Relaxed structures from a DFT study of the intrinsic stacking fault on (111) in a random zinc-blende Ga0.833In0.167As alloy

They can include metastable forms and reference structures, such as a clean host or a free molecule. Learned potentials proposed many of the starting structures, and made any amorphous part.

The alloy (As72Ga60In12), relaxed in r2SCAN:
144
Lattice="12.1785 -7.0312 0 0 14.0625 0 0 -2.3438 19.9189" pbc="T T T"
Ga 10.18 -5.849 0.383
Ga 4.054 -2.323 0.423
Ga 12.121 -2.32 0.405
Ga 6.074 1.149 0.436
Ga 2.004 1.179 0.379
Ga 10.141 1.166 0.421
In 4.035 4.676 0.426
Ga 8.174 4.655 0.412
Ga 12.172 4.707 0.366
Ga 2.004 8.213 0.363
In 6.114 8.201 0.431
Ga 8.146 -2.33 0.492
As 2.024 1.331 2.843
As 12.07 4.767 2.81
As 2.167 8.14 2.821
As 10.155 -5.816 2.855
As 4.168 -2.418 2.872
As 12.168 -2.272 2.875
As 10.026 1.11 2.873
As 6.024 1.154 2.899
As 8.085 4.671 2.884
As 8.136 -2.368 2.954
As 4.079 4.707 3.039
As 6.149 8.165 3.04
Ga 10.073 5.91 3.648
Ga 12.162 -4.6 3.666
Ga 6.115 -1.183 3.74
Ga 10.132 -1.181 3.747
In 2.058 -1.135 3.718
Ga 8.041 2.319 3.686
Ga 2.037 5.862 3.748
In 0.011 9.343 3.681
Ga 4.121 9.335 3.738
Ga 8.159 -4.693 3.762
Ga 4.053 2.37 3.754
Ga 6.112 5.842 3.802
As 7.968 2.25 6.145
As 0.009 2.513 6.125
As 10.037 5.927 6.095
As 8.16 -4.682 6.221
As 6.091 -1.201 6.224
As 10.148 -1.142 6.222
As 4.025 2.333 6.218
As 2.045 5.882 6.218
As 4.111 9.338 6.206
As 2.14 -1.252 6.32
As 6.09 5.842 6.258
As 0.103 9.303 6.277
In 12.176 -6.968 7.011
Ga 6.127 -3.544 7.005
Ga 10.157 -3.471 7.036
Ga 8.098 -0.036 7.045
Ga 6.044 3.503 7.035
In 10.092 3.488 7.005
Ga 2.039 3.561 7.022
Ga 4.071 7.021 7.049
Ga 2.104 10.466 7.044
Ga 4.1 0.013 7.063
Ga 0.02 6.991 7.07
Ga 8.087 7.053 7.054
As 6.223 -3.605 9.461
As 10.182 -3.503 9.51
As 8.104 -0.02 9.528
As 12.17 -0.024 9.53
As 4.055 0.136 9.513
As 6.072 3.546 9.501
As 2.024 3.575 9.5
As 4.078 7.015 9.527
As 8.149 7.009 9.529
As 2.032 10.398 9.467
As 12.168 -6.9 9.605
As 10.007 3.457 9.601
In 4.1 -2.356 10.327
Ga 8.16 -2.373 10.322
Ga 10.144 1.135 10.35
Ga 6.102 1.232 10.313
Ga 4.055 4.688 10.347
Ga 10.124 -5.817 10.38
Ga 2.018 1.272 10.355
Ga 0.001 4.695 10.361
Ga 8.064 4.691 10.39
In 12.161 4.677 10.407
Ga 2.031 8.131 10.362
Ga 6.122 8.156 10.354
As 8.121 -2.476 12.8
As 12.159 -2.325 12.844
As 10.297 1.238 12.809
As 1.907 1.252 12.822
As 6.087 1.31 12.764
As 4.038 4.687 12.837
As 6.09 8.145 12.849
As 2.033 8.186 12.846
As 10.127 -5.876 12.851
As 4.041 -2.459 12.927
As 8.129 4.692 12.868
As 0.034 11.733 13.016
Ga 6.081 -3.581 13.645
Ga 4.036 7.014 13.646
Ga 12.144 -7.004 13.709
Ga 10.172 -3.556 13.664
In 4.031 0.028 13.735
In 8.161 0.01 13.654
Ga 1.995 3.548 13.678
Ga 10.169 3.529 13.708
Ga 6.085 3.574 13.691
Ga 0.036 7.027 13.698
Ga 8.132 7.014 13.678
Ga 2.025 10.487 13.762
As 10.256 -3.583 16.138
As 5.979 -3.443 16.089
As 3.932 6.971 16.114
As 8.241 6.959 16.147
As 0.023 -0.01 16.184
As 12.156 -0.009 16.189
As 2.017 3.5 16.159
As 6.085 3.535 16.183
As 10.176 3.497 16.185
As 2.013 10.521 16.234
As 8.126 0.137 16.258
As 4.049 0.032 16.356
Ga 4.027 4.671 16.935
Ga 10.2 -5.884 17.018
Ga 4.009 -2.335 17.049
In 8.133 -2.346 17.039
Ga 1.992 1.191 17.026
Ga 10.173 1.194 17.045
Ga 8.158 4.642 16.991
Ga 0.024 4.686 17.008
Ga 12.177 4.691 17.003
Ga 1.991 8.183 17.036
In 6.083 8.179 16.979
Ga 6.09 1.218 17.063
As 3.966 4.748 19.372
As 10.119 -5.852 19.497
As 4.043 -2.336 19.521
As 12.152 -2.338 19.489
As 1.887 1.137 19.469
As 6.193 1.12 19.506
As 10.184 1.147 19.51
As 8.234 4.615 19.452
As 2.029 8.217 19.513
As 0.005 11.721 19.475
As 6.111 -5.725 19.575
As 8.117 -2.357 19.642

The alloy (As72Ga60In12), relaxed in r2SCAN:
144
Lattice="12.1785 -7.0312 0 0 14.0625 0 2.0297 1.1719 19.9173" pbc="T T T"
Ga 12.123 -2.327 0.408
Ga 6.077 1.15 0.434
Ga 2.006 1.182 0.384
Ga 10.138 1.168 0.416
In 4.028 4.673 0.432
Ga 8.17 4.657 0.414
Ga 12.17 4.708 0.367
Ga 2.003 8.22 0.363
In 6.115 8.203 0.429
Ga 10.179 8.212 0.388
Ga 4.056 11.743 0.423
Ga 8.153 -2.329 0.489
As 2.021 1.328 2.847
As 12.066 4.761 2.811
As 2.163 8.14 2.822
As 8.137 -2.369 2.949
As 12.167 -2.279 2.875
As 10.023 1.107 2.872
As 6.024 1.152 2.897
As 8.083 4.669 2.887
As 10.151 8.239 2.861
As 4.165 11.643 2.869
As 4.074 4.703 3.043
As 6.148 8.158 3.04
Ga 12.157 -4.603 3.668
Ga 6.114 -1.186 3.731
Ga 10.133 -1.183 3.746
Ga 8.04 2.319 3.691
In 12.185 2.308 3.689
Ga 2.033 5.86 3.75
Ga 10.073 5.903 3.659
Ga 4.123 9.334 3.733
In 2.054 12.924 3.715
Ga 4.053 2.367 3.752
Ga 6.11 5.836 3.809
Ga 8.155 9.372 3.757
As 12.181 -4.512 6.125
As 10.042 5.922 6.11
As 6.09 -1.2 6.21
As 10.152 -1.137 6.222
As 4.025 2.332 6.213
As 7.972 2.256 6.151
As 2.045 5.883 6.222
As 4.12 9.342 6.198
As 8.158 9.392 6.214
As 12.288 2.277 6.286
As 6.092 5.836 6.267
As 2.135 12.813 6.316
Ga 10.15 -3.466 7.042
Ga 4.098 0.01 7.045
Ga 8.094 -0.037 7.028
In 10.097 3.481 7.035
Ga 2.037 3.555 7.016
Ga 4.073 7.026 7.039
Ga 8.089 7.067 7.039
In 12.178 7.106 7.02
Ga 2.118 10.469 7.042
Ga 6.128 10.528 7.01
Ga 12.201 -0.037 7.079
Ga 6.039 3.492 7.053
As 10.169 -3.502 9.519
As 8.09 -0.034 9.505
As 12.169 -0.028 9.542
As 4.051 0.121 9.49
As 6.057 3.521 9.526
As 2.019 3.556 9.491
As 4.077 7.024 9.513
As 8.149 7.032 9.505
As 2.054 10.398 9.464
As 6.219 10.468 9.472
As 10.008 3.435 9.638
As 12.175 7.183 9.616
Ga 8.153 -2.364 10.348
Ga 12.18 -2.352 10.35
Ga 6.09 1.183 10.327
Ga 4.032 4.699 10.32
Ga 8.051 4.718 10.336
Ga 6.119 8.167 10.345
Ga 10.115 1.088 10.365
Ga 2.049 1.259 10.378
In 12.181 4.686 10.368
Ga 2.035 8.134 10.364
Ga 10.123 8.249 10.396
In 4.104 11.716 10.367
As 8.121 -2.405 12.845
As 12.172 -2.377 12.827
As 10.151 1.024 12.833
As 6.078 1.058 12.789
As 3.924 4.756 12.793
As 8.094 4.834 12.781
As 2.011 8.224 12.849
As 6.067 8.208 12.836
As 2.07 1.2 12.863
As 10.159 8.206 12.873
As 12.342 4.76 12.962
As 4.069 11.711 12.981
Ga 8.09 -0.066 13.622
Ga 10.169 -3.532 13.669
Ga 12.214 -0.06 13.663
Ga 4.059 -0.01 13.724
Ga 2 3.521 13.681
In 6.043 3.519 13.707
In 10.168 3.522 13.667
Ga 4.024 7.054 13.665
Ga 8.108 7.097 13.701
Ga 12.225 7.084 13.709
Ga 6.086 10.526 13.681
Ga 2.077 10.526 13.771
As 10.272 -3.579 16.14
As 12.287 -0.072 16.138
As 7.985 0.081 16.069
As 5.977 10.48 16.14
As 4.04 0.002 16.208
As 2.055 3.499 16.162
As 4.051 7.01 16.151
As 12.222 7.039 16.186
As 8.121 7.054 16.19
As 2.014 10.525 16.24
As 6.077 3.543 16.333
As 10.149 3.653 16.27
Ga 6.059 8.179 16.946
In 8.12 -2.354 16.98
Ga 12.236 -2.373 17.01
Ga 2.037 1.188 17.017
In 10.153 1.164 17.025
Ga 4.022 4.7 17.01
Ga 12.201 4.722 17.04
Ga 2.058 8.185 17.025
Ga 10.195 8.17 16.989
Ga 4.031 11.716 17.026
Ga 6.03 1.189 17.051
Ga 8.114 4.733 17.061
As 5.994 8.261 19.38
As 12.153 -2.34 19.492
As 2.038 1.177 19.483
As 6.073 1.183 19.521
As 8.217 4.639 19.505
As 3.916 4.65 19.457
As 12.21 4.67 19.507
As 10.265 8.133 19.451
As 2.005 8.203 19.499
As 4.061 11.744 19.507
As 8.145 -2.204 19.574
As 10.147 1.157 19.631

The alloy (As72Ga60In12), relaxed in r2SCAN:
144
Lattice="12.1785 -7.0312 0 0 14.0625 0 -2.0297 1.1719 19.9178" pbc="T T T"
Ga 10.179 -5.851 0.385
Ga 4.053 -2.322 0.414
Ga 12.125 -2.323 0.406
Ga 6.073 1.15 0.433
Ga 2.001 1.18 0.387
Ga 10.141 1.168 0.42
In 4.03 4.664 0.439
Ga 8.168 4.654 0.414
Ga 2.003 8.217 0.356
In 6.115 8.202 0.429
Ga -0.01 11.74 0.37
Ga 8.15 -2.329 0.489
As 2.17 8.137 2.816
As -0.108 11.796 2.812
As 10.155 -5.821 2.857
As 8.141 -2.37 2.949
As 10.031 1.11 2.874
As 6.024 1.153 2.896
As 2.025 1.327 2.852
As 8.084 4.668 2.884
As -0.007 4.753 2.874
As 4.169 11.644 2.862
As 6.15 8.158 3.041
As 4.078 4.7 3.051
Ga 10.073 5.906 3.649
Ga 6.117 -1.186 3.729
Ga 10.136 -1.182 3.743
In 2.06 -1.14 3.72
Ga 8.041 2.317 3.683
Ga -0.017 2.429 3.669
In 0.018 9.341 3.683
Ga 4.123 9.338 3.731
Ga 8.157 -4.693 3.757
Ga 4.055 2.366 3.766
Ga 6.113 5.835 3.812
Ga 2.035 5.86 3.753
As 7.966 2.254 6.14
As 0.002 2.517 6.126
As 10.032 5.926 6.095
As 8.153 -4.675 6.214
As 6.092 -1.199 6.21
As 10.15 -1.136 6.218
As 4.024 2.335 6.231
As 2.039 5.885 6.227
As 4.11 9.351 6.197
As 6.088 5.836 6.27
As 0.116 9.311 6.279
As 2.137 12.816 6.324
Ga 6.124 -3.535 7.006
Ga 10.147 -3.468 7.031
Ga 8.098 -0.032 7.026
In -0.01 0.067 7.01
In 10.097 3.481 6.996
Ga 2.032 3.559 7.031
Ga 4.07 7.035 7.03
Ga 8.085 7.063 7.046
Ga 4.106 0.008 7.057
Ga 6.047 3.492 7.063
Ga 0.016 7.003 7.08
Ga 2.113 10.476 7.063
As 10.167 -3.503 9.502
As 8.104 -0.024 9.504
As 4.067 0.115 9.503
As 6.083 3.52 9.54
As 2.015 3.565 9.511
As -0.019 7.02 9.543
As 4.079 7.039 9.498
As 8.155 7.023 9.517
As 2.046 10.407 9.491
As 6.222 10.468 9.466
As -0.017 0.133 9.604
As 10.016 3.436 9.59
Ga 8.157 -2.356 10.323
Ga 2.035 1.24 10.339
Ga -0.022 4.699 10.342
Ga 4.054 4.716 10.289
Ga 6.126 8.166 10.342
Ga 10.125 -5.807 10.394
In 4.114 -2.356 10.389
Ga 10.115 1.123 10.378
Ga 6.11 1.178 10.35
Ga 8.093 4.705 10.357
Ga 2.033 8.13 10.37
In -0.025 11.708 10.399
As 4.047 4.821 12.745
As 8.11 -2.369 12.81
As 6.1 1.041 12.821
As 2.025 1.061 12.799
As -0.133 4.748 12.81
As 8.257 4.772 12.813
As 6.111 8.199 12.835
As 10.161 -5.833 12.872
As 10.129 1.184 12.859
As 2.01 8.198 12.855
As 0.012 11.705 13.006
As 4.068 11.657 13.009
Ga 10.107 -3.507 13.681
Ga 8.149 -0.057 13.664
Ga 4.042 -0.037 13.656
In 1.997 3.522 13.707
In 6.124 3.535 13.652
Ga 10.161 3.509 13.724
Ga -0.034 7.047 13.676
Ga 4.064 7.083 13.678
Ga 8.149 7.062 13.69
Ga 2.013 10.508 13.732
Ga 6.137 10.512 13.69
Ga -0.009 14.058 13.718
As 8.219 -0.078 16.138
As 3.928 0.095 16.097
As 6.226 -3.595 16.156
As 10.172 -3.534 16.162
As 10.11 3.501 16.207
As -0.015 7.01 16.159
As 8.16 7.022 16.171
As 4.064 7.052 16.175
As 1.904 10.472 16.178
As -0.02 14.068 16.204
As 2.019 3.549 16.332
As 6.095 3.658 16.256
Ga 10.15 -5.849 17.007
Ga 8.18 -2.376 17.021
In 6.1 1.175 17.034
Ga 10.166 1.161 17.012
Ga -0.04 4.699 17.011
Ga 8.138 4.72 17.047
Ga 1.999 8.165 16.956
Ga 6.139 8.153 16.991
Ga -0.051 11.717 17.021
In 4.065 11.706 16.972
Ga 1.965 1.199 17.058
Ga 4.058 4.736 17.054
As 1.937 8.25 19.387
As 10.153 -5.856 19.477
As 8.094 -2.338 19.498
As 2.007 1.184 19.524
As 10.121 1.175 19.49
As -0.144 4.647 19.459
As 4.158 4.636 19.5
As 8.149 4.669 19.511
As 6.205 8.128 19.452
As -0.007 11.742 19.503
As 4.085 -2.206 19.57
As 6.087 1.16 19.638

The alloy (As72Ga60In12), relaxed in r2SCAN:
144
Lattice="12.1785 -7.0312 0 0 14.0625 0 2.0297 1.1719 19.9185" pbc="T T T"
Ga 12.131 -2.322 0.401
Ga 1.995 1.186 0.403
Ga 6.076 1.151 0.435
Ga 10.14 1.167 0.426
In 4.042 4.677 0.429
Ga 8.161 4.65 0.399
Ga 12.154 4.695 0.364
Ga 2.007 8.223 0.371
In 6.12 8.207 0.437
Ga 10.169 8.219 0.402
Ga 4.052 11.739 0.427
Ga 8.155 -2.328 0.487
As 12.06 4.754 2.808
As 2.167 8.142 2.829
As 8.14 -2.368 2.949
As 12.171 -2.278 2.872
As 10.029 1.11 2.88
As 6.027 1.156 2.898
As 2.019 1.333 2.862
As 8.08 4.665 2.874
As 10.149 8.245 2.872
As 4.168 11.644 2.872
As 4.082 4.703 3.041
As 6.151 8.162 3.048
Ga 10.067 5.901 3.649
Ga 12.157 -4.597 3.682
Ga 6.117 -1.183 3.732
Ga 10.136 -1.184 3.744
Ga 8.042 2.32 3.69
In 12.189 2.308 3.701
Ga 2.038 5.858 3.748
Ga 4.123 9.338 3.741
In 2.049 12.92 3.709
Ga 4.057 2.369 3.758
Ga 6.115 5.836 3.807
Ga 8.155 9.376 3.768
As 12.181 -4.512 6.14
As 7.969 2.253 6.15
As 10.027 5.917 6.098
As 6.092 -1.198 6.213
As 10.156 -1.142 6.219
As 4.028 2.332 6.219
As 2.047 5.877 6.22
As 4.113 9.347 6.207
As 8.156 9.393 6.225
As 12.284 2.274 6.298
As 6.092 5.835 6.264
As 2.128 12.807 6.311
Ga 4.093 0.006 7.04
Ga 8.104 -0.039 7.027
In 10.089 3.482 7.033
Ga 2.045 3.553 7.03
Ga 4.074 7.027 7.031
Ga 8.084 7.065 7.046
In 12.166 7.094 7.003
Ga 6.126 10.531 7.014
Ga 10.15 -3.465 7.054
Ga 12.205 -0.043 7.078
Ga 6.045 3.494 7.058
Ga 2.11 10.471 7.059
As 10.176 -3.494 9.533
As 8.12 -0.027 9.505
As 12.184 -0.033 9.539
As 4.052 0.12 9.483
As 6.076 3.525 9.534
As 2.042 3.554 9.511
As 4.087 7.029 9.501
As 8.147 7.034 9.516
As 2.047 10.406 9.485
As 6.225 10.479 9.476
As 10.006 3.446 9.634
As 12.158 7.164 9.596
Ga 12.2 -2.356 10.35
Ga 2.024 1.236 10.349
Ga 6.107 1.176 10.291
Ga 4.063 4.713 10.325
Ga 6.116 8.178 10.342
Ga 8.155 -2.351 10.354
Ga 10.147 1.11 10.362
Ga 8.062 4.724 10.365
In 12.163 4.683 10.395
Ga 2.046 8.128 10.355
Ga 10.123 8.252 10.387
In 4.108 11.72 10.365
As 6.081 1.039 12.724
As 8.127 -2.362 12.84
As 12.227 -2.382 12.812
As 1.916 1.099 12.807
As 10.283 1.09 12.816
As 4.063 4.814 12.789
As 8.095 4.828 12.814
As 2.057 8.207 12.826
As 6.08 8.247 12.822
As 10.134 8.219 12.85
As 12.167 4.672 12.994
As 4.031 11.709 12.971
Ga 10.205 -1.234 13.605
In 8.135 2.342 13.64
Ga 12.157 -4.698 13.667
Ga 6.084 -1.21 13.676
In 4.034 2.347 13.672
Ga 12.237 2.32 13.683
Ga 2.024 5.888 13.663
Ga 6.073 5.933 13.675
Ga 10.139 5.892 13.693
Ga 4.055 9.367 13.69
Ga 8.116 9.361 13.654
Ga 2.003 12.883 13.752
As 10.274 -1.245 16.054
As 5.982 -1.087 16.144
As 12.302 2.397 16.146
As 8.122 9.222 16.122
As 12.184 -4.704 16.157
As 7.989 2.392 16.249
As 6.057 5.846 16.164
As 10.144 5.825 16.169
As 2.035 5.874 16.154
As 4.067 9.385 16.167
As 2.019 12.929 16.224
As 4.017 2.366 16.289
Ga 6.062 8.175 16.939
In 8.114 -2.366 16.972
Ga 12.224 -2.372 16.993
Ga 2.007 1.189 17.045
In 10.167 1.174 17.025
Ga 4.027 4.708 17.002
Ga 8.098 4.713 17.008
Ga 12.19 4.699 16.998
Ga 2.067 8.206 17.014
Ga 10.181 8.152 16.976
Ga 4.034 11.731 17.011
Ga 6.017 1.197 17.077
As 6 8.269 19.384
As 12.155 -2.338 19.489
As 2.021 1.174 19.515
As 6.06 1.187 19.549
As 8.214 4.629 19.472
As 3.928 4.652 19.462
As 12.194 4.654 19.485
As 10.265 8.131 19.45
As 2.009 8.213 19.502
As 4.055 11.744 19.507
As 8.145 -2.201 19.574
As 10.151 1.16 19.639

The alloy (As72Ga60In12), relaxed in r2SCAN:
144
Lattice="12.1785 -7.0312 0 0 14.0625 0 -2.0297 1.1719 19.917" pbc="T T T"
Ga 10.18 -5.847 0.394
Ga 4.048 -2.317 0.411
Ga 1.994 1.186 0.402
Ga 6.065 1.156 0.436
Ga 10.142 1.17 0.43
Ga -0.038 4.698 0.4
In 4.038 4.665 0.42
Ga 8.158 4.657 0.416
Ga 2.011 8.222 0.379
In 6.12 8.208 0.435
Ga -0.019 11.74 0.368
Ga 8.151 -2.331 0.495
As 2.169 8.144 2.835
As -0.113 11.793 2.811
As 10.153 -5.819 2.867
As 10.03 1.112 2.884
As 6.021 1.158 2.899
As 2.02 1.331 2.861
As -0.003 4.748 2.871
As 8.076 4.668 2.884
As 4.167 11.647 2.861
As 8.138 -2.369 2.954
As 4.079 4.7 3.035
As 6.15 8.163 3.047
Ga 10.068 5.902 3.649
Ga 6.114 -1.182 3.73
Ga 10.14 -1.185 3.74
In 2.055 -1.141 3.717
Ga 8.039 2.319 3.689
Ga -0.019 2.43 3.681
Ga 2.04 5.857 3.746
In 0.013 9.344 3.701
Ga 4.125 9.343 3.74
Ga 8.158 -4.689 3.767
Ga 4.053 2.37 3.765
Ga 6.108 5.837 3.809
As 7.97 2.253 6.147
As 0.011 2.514 6.138
As 10.032 5.916 6.096
As 8.16 -4.671 6.224
As 6.093 -1.198 6.211
As 10.159 -1.144 6.215
As 4.028 2.332 6.228
As 2.053 5.878 6.218
As 4.117 9.351 6.207
As 6.091 5.836 6.266
As 0.112 9.306 6.299
As 2.136 12.809 6.32
Ga 6.128 -3.53 7.015
Ga 10.159 -3.469 7.044
Ga 8.105 -0.038 7.022
In -0.012 0.059 7.006
In 10.092 3.48 7.028
Ga 2.043 3.558 7.037
Ga 4.075 7.032 7.035
Ga 8.087 7.064 7.04
Ga 4.1 0.006 7.054
Ga 6.046 3.494 7.06
Ga 0.03 6.986 7.072
Ga 2.114 10.472 7.068
As 6.218 -3.58 9.477
As 10.182 -3.502 9.519
As 8.11 -0.028 9.498
As 4.052 0.119 9.5
As 6.071 3.526 9.536
As 2.029 3.562 9.519
As 0.001 6.994 9.532
As 4.081 7.037 9.506
As 8.144 7.031 9.508
As 2.041 10.406 9.496
As -0.031 0.126 9.599
As 9.997 3.437 9.628
Ga 8.169 -2.357 10.323
Ga 10.144 1.097 10.346
Ga 2.014 1.239 10.335
Ga 6.107 1.181 10.314
Ga 4.058 4.719 10.32
Ga 6.122 8.179 10.335
Ga 10.114 -5.812 10.389
In 4.102 -2.346 10.387
Ga 0.006 4.682 10.37
Ga 8.06 4.723 10.36
Ga 2.034 8.128 10.365
In -0.03 11.706 10.397
As 8.159 -2.372 12.797
As 6.096 1.045 12.754
As 1.899 1.105 12.785
As 10.283 1.074 12.796
As 0.022 4.661 12.843
As 4.064 4.822 12.781
As 8.1 4.829 12.808
As 2.039 8.203 12.838
As 6.1 8.246 12.814
As 10.12 -5.84 12.856
As -0.033 11.693 12.998
As 4.033 11.702 13
Ga 6.137 -1.241 13.627
In 4.013 2.351 13.643
In 8.174 2.35 13.645
Ga 8.116 -4.678 13.673
Ga 10.175 -1.216 13.67
Ga -0.037 2.334 13.663
Ga 2.02 5.876 13.669
Ga 6.082 5.933 13.662
Ga 10.13 5.902 13.712
Ga 0.027 9.342 13.698
Ga 4.065 9.333 13.675
Ga 1.977 12.893 13.722
As 6.234 -1.225 16.071
As -0.046 2.361 16.149
As 6.095 5.822 16.145
As 4.072 9.206 16.139
As 10.157 -1.157 16.157
As 1.916 -1.083 16.178
As 2.007 5.835 16.159
As 10.124 5.894 16.196
As 0.014 9.379 16.173
As 8.118 9.367 16.16
As 3.936 2.392 16.251
As 8.25 2.422 16.254
Ga 2.007 8.164 16.946
Ga 10.137 -5.838 16.999
Ga 8.173 -2.369 17.007
Ga 10.201 1.171 17.038
Ga -0.029 4.684 16.963
Ga 4.05 4.714 17.003
Ga 8.129 4.727 17.035
Ga 6.129 8.14 16.982
Ga -0.041 11.731 17.01
In 4.067 11.697 16.96
Ga 1.938 1.217 17.052
In 6.104 1.182 17.057
As -0.129 4.637 19.432
As 1.94 8.263 19.389
As 10.152 -5.853 19.482
As 8.096 -2.337 19.498
As 1.991 1.198 19.529
As 10.135 1.175 19.519
As 4.162 4.632 19.468
As 8.134 4.67 19.511
As 6.209 8.13 19.454
As -0.012 11.741 19.505
As 4.085 -2.201 19.567
As 6.085 1.162 19.663

The alloy (As72Ga60In12), relaxed in r2SCAN:
144
Lattice="12.1785 -7.0312 0 0 14.0625 0 0 -2.3438 19.9191" pbc="T T T"
Ga 10.179 -5.845 0.395
Ga 4.053 -2.312 0.408
Ga 12.126 -2.32 0.402
Ga 6.071 1.133 0.445
Ga 1.999 1.171 0.392
Ga 10.142 1.158 0.429
Ga 8.166 4.644 0.406
In 4.037 4.671 0.415
Ga 12.162 4.701 0.369
Ga 2.002 8.224 0.381
Ga 8.152 -2.321 0.482
In 6.117 8.216 0.456
As 12.063 4.76 2.812
As 2.163 8.142 2.837
As 10.155 -5.818 2.867
As 4.168 -2.415 2.859
As 8.138 -2.367 2.945
As 12.171 -2.277 2.872
As 6.023 1.145 2.904
As 10.026 1.104 2.881
As 2.023 1.323 2.854
As 8.08 4.665 2.879
As 4.08 4.701 3.032
As 6.15 8.164 3.062
Ga 12.163 -4.6 3.675
Ga 6.115 -1.189 3.738
Ga 10.136 -1.188 3.745
In 2.055 -1.145 3.714
Ga 8.039 2.317 3.687
Ga 2.04 5.856 3.748
Ga 10.068 5.904 3.651
In 0.006 9.341 3.698
Ga 4.121 9.344 3.742
Ga 8.16 -4.685 3.766
Ga 4.054 2.369 3.754
Ga 6.111 5.834 3.808
As 7.969 2.257 6.146
As 0.007 2.521 6.136
As 10.03 5.925 6.099
As 8.16 -4.667 6.224
As 6.092 -1.198 6.217
As 10.156 -1.14 6.218
As 4.028 2.337 6.218
As 2.051 5.879 6.22
As 4.115 9.353 6.209
As 2.136 -1.252 6.314
As 6.09 5.838 6.266
As 0.106 9.309 6.294
In 12.172 -6.968 7.002
Ga 6.13 -3.531 7.018
Ga 4.097 0.012 7.045
Ga 8.104 -0.034 7.023
In 10.091 3.487 7.024
Ga 2.043 3.556 7.034
Ga 4.074 7.032 7.036
Ga 8.083 7.067 7.047
Ga 10.154 -3.463 7.051
Ga 6.045 3.496 7.059
Ga 0.028 6.989 7.072
Ga 2.108 10.473 7.061
As 6.228 -3.587 9.481
As 10.175 -3.499 9.529
As 8.115 -0.026 9.498
As 4.054 0.124 9.488
As 6.074 3.523 9.536
As 2.032 3.553 9.516
As 0.001 6.993 9.531
As 4.08 7.029 9.509
As 8.142 7.03 9.518
As 2.042 10.403 9.486
As 12.163 -6.911 9.595
As 10.006 3.44 9.623
Ga 8.162 -2.345 10.348
Ga 10.146 1.105 10.346
Ga 6.109 1.179 10.304
Ga 4.057 4.709 10.324
Ga 10.129 -5.819 10.371
In 4.107 -2.342 10.351
Ga 2.022 1.236 10.353
Ga 0.011 4.677 10.36
Ga 8.066 4.716 10.361
In 12.158 4.672 10.404
Ga 2.034 8.127 10.358
Ga 6.112 8.175 10.353
As 6.092 1.046 12.741
As 10.141 -5.846 12.828
As 8.139 -2.344 12.832
As 1.912 1.106 12.81
As 10.283 1.09 12.796
As 0.032 4.661 12.829
As 4.057 4.81 12.786
As 8.109 4.819 12.81
As 2.036 8.212 12.831
As 6.078 8.249 12.837
As 4.031 -2.347 12.954
As 12.16 4.662 13.007
Ga 8.136 -4.684 13.61
Ga 10.198 -1.204 13.649
Ga 6.083 5.914 13.65
Ga 12.148 -4.69 13.666
Ga 1.999 -1.181 13.736
Ga 6.087 -1.216 13.668
In 4.034 2.344 13.684
In 8.159 2.336 13.66
Ga 2.019 5.892 13.66
Ga 10.14 5.902 13.701
Ga 0.031 9.342 13.716
Ga 4.033 9.377 13.676
As 8.236 -4.748 16.057
As 5.979 -1.116 16.134
As 10.271 -1.106 16.121
As 6.095 5.705 16.118
As 2.041 5.877 16.146
As 3.937 9.435 16.143
As 1.988 -1.138 16.201
As 12.167 2.349 16.198
As 0.006 2.362 16.155
As 10.142 5.856 16.181
As 4.042 2.324 16.306
As 8.132 2.303 16.278
Ga 10.191 -5.872 17.002
Ga 3.997 -2.31 17.004
In 8.132 -2.326 17.006
Ga 1.985 1.179 17.018
Ga 6.087 1.163 17.047
Ga 10.178 1.17 17.035
Ga 8.148 4.647 17.01
Ga 0.036 4.699 16.995
Ga 4.033 4.68 16.962
Ga 12.166 4.693 16.998
Ga 1.995 8.204 17.023
In 6.082 8.179 16.971
As 3.969 4.765 19.404
As 10.121 -5.849 19.494
As 4.035 -2.322 19.498
As 12.159 -2.334 19.49
As 1.885 1.122 19.471
As 6.189 1.088 19.501
As 10.178 1.131 19.511
As 8.23 4.62 19.476
As 12.177 4.684 19.482
As 2.025 8.226 19.514
As 6.116 -5.717 19.573
As 8.119 -2.35 19.624
